Relaxed structures: Fm-3m Al(100) on Fm-3m YPo(100)

5 cells of Al(100) on 2 of YPo(100), with [031] along [001]; the film is strained by +0.2% and +0.2% in the plane and −0.1% along its normal. The learned potential PET-MAD placed the film on the substrate, for up to three pairs of terminations. DFT then relaxed up to 6 Å on each side of the interface, with the rest of the substrate held and the rest of the film rigid, and the same atoms of each slab alone.

The interface (Al30Po8Y8), relaxed in r2SCAN+rVV10:
46
Lattice="4.4584 4.4584 0 -4.4584 4.4584 0 0 0 38.4" pbc="T T F"
Po -4.384 4.48 7.436
Po 0.074 4.48 7.436
Y -2.152 2.249 8.327
Y -2.152 6.707 8.327
Y -4.38 4.476 10.576
Y 0.079 4.476 10.576
Po -2.161 2.248 11.402
Po -2.161 6.706 11.402
Po 0.068 4.485 14.349
Po -4.39 4.47 14.362
Y -2.136 2.24 14.507
Y -2.188 6.716 14.507
Po -2.334 2.365 17.567
Po -1.968 6.577 17.565
Y -0.109 0.281 18.475
Y 0.267 4.201 18.483
Al 1.355 1.809 20.934
Al -1.21 2.704 20.941
Al 2.306 4.483 20.923
Al -0.415 5.405 21.099
Al 0.566 8.025 21.103
Al -0.374 0.938 22.98
Al 0.526 3.576 22.979
Al -2.153 4.487 23.019
Al 1.433 6.237 22.974
Al -1.282 7.191 22.974
Al 1.408 1.806 24.953
Al -1.256 2.707 24.953
Al 2.305 4.486 24.963
Al -0.362 5.386 24.96
Al 0.514 8.043 24.959
Al -0.37 0.919 26.921
Al 0.522 3.594 26.921
Al -2.153 4.486 26.921
Al 1.413 6.269 26.921
Al -1.262 7.161 26.921
Al 1.412 1.811 28.93
Al -1.263 2.702 28.93
Al 2.304 4.486 28.93
Al -0.371 5.378 28.93
Al 0.52 8.053 28.93
Al -0.371 0.917 30.956
Al 0.521 3.592 30.956
Al -2.154 4.484 30.956
Al 1.412 6.267 30.956
Al -1.262 7.159 30.956

The strained slab of Fm-3m Al(100) alone (Al30), relaxed in r2SCAN+rVV10:
30
Lattice="4.4584 4.4584 0 -4.4584 4.4584 0 0 0 24" pbc="T T F"
Al 1.415 1.816 7.076
Al -1.26 2.708 7.076
Al 2.307 4.491 7.076
Al -0.368 5.383 7.076
Al 0.524 8.058 7.076
Al -0.368 0.925 9.078
Al 0.524 3.6 9.078
Al -2.151 4.491 9.078
Al 1.415 6.275 9.078
Al -1.26 7.166 9.078
Al 1.415 1.816 11.048
Al -1.26 2.708 11.048
Al 2.307 4.491 11.048
Al -0.368 5.383 11.048
Al 0.524 8.058 11.049
Al -0.368 0.925 13.009
Al 0.523 3.6 13.009
Al -2.151 4.492 13.009
Al 1.415 6.275 13.009
Al -1.26 7.167 13.009
Al 1.414 1.816 15.018
Al -1.261 2.708 15.018
Al 2.306 4.491 15.018
Al -0.369 5.383 15.018
Al 0.522 8.058 15.018
Al -0.369 0.923 17.044
Al 0.523 3.598 17.044
Al -2.152 4.489 17.044
Al 1.414 6.273 17.044
Al -1.261 7.164 17.044
